Relaxed structures from a DFT study of gaseous In(CF3)3; name: tris(trifluoromethyl)indium

They can include metastable forms and fragments. An ion may have rearranged or come apart. Learned potentials proposed many of the starting structures.

The neutral form of In(CF3)3 (3 C, 9 F and 1 In atoms, singlet), relaxed in ωB97X-D3(BJ):
13
pbc="F F F"
In 0 0.013 -0.001
F -1.765 -0.054 -2.428
C -1.827 -0.437 -1.133
F -2.072 -1.773 -1.13
F -2.917 0.163 -0.597
F 0.962 -0.927 2.656
C -0.02 -0.115 2.19
F -1.186 -0.588 2.685
F 0.178 1.105 2.751
F 2.331 -0.49 -1.76
C 1.845 0.564 -1.057
F 1.636 1.566 -1.945
F 2.834 0.973 -0.23

The cation of In(CF3)3 (3 C, 9 F and 1 In atoms, charge +1, doublet), relaxed in ωB97X-D3(BJ):
13
pbc="F F F"
In 0.038 0.771 -0.234
F 0.623 -1.832 1.584
C -0.125 -1.835 0.511
F -1.383 -2.084 0.748
F 0.374 -2.524 -0.478
F -1.742 0.944 2.052
C -1.805 1.359 0.784
F -1.958 2.68 0.755
F -2.841 0.774 0.179
F 2.715 -0.291 -0.577
C 1.917 0.488 -1.314
F 2.515 1.658 -1.529
F 1.672 -0.111 -2.481

The anion of In(CF3)3 (3 C, 9 F and 1 In atoms, charge -1, doublet), relaxed in ωB97X-D3(BJ):
13
pbc="F F F"
In 0.272 -0.935 -0.048
F -1.579 -0.665 -2.497
C -1.675 -0.527 -1.133
F -2.697 -1.374 -0.772
F -2.19 0.731 -0.948
F 1.053 -0.359 2.882
C -0.043 -0.19 2.068
F -1.065 -0.83 2.73
F -0.347 1.144 2.168
F 2.119 0.198 -2.247
C 1.783 0.493 -0.946
F 1.386 1.806 -0.981
F 2.983 0.51 -0.276
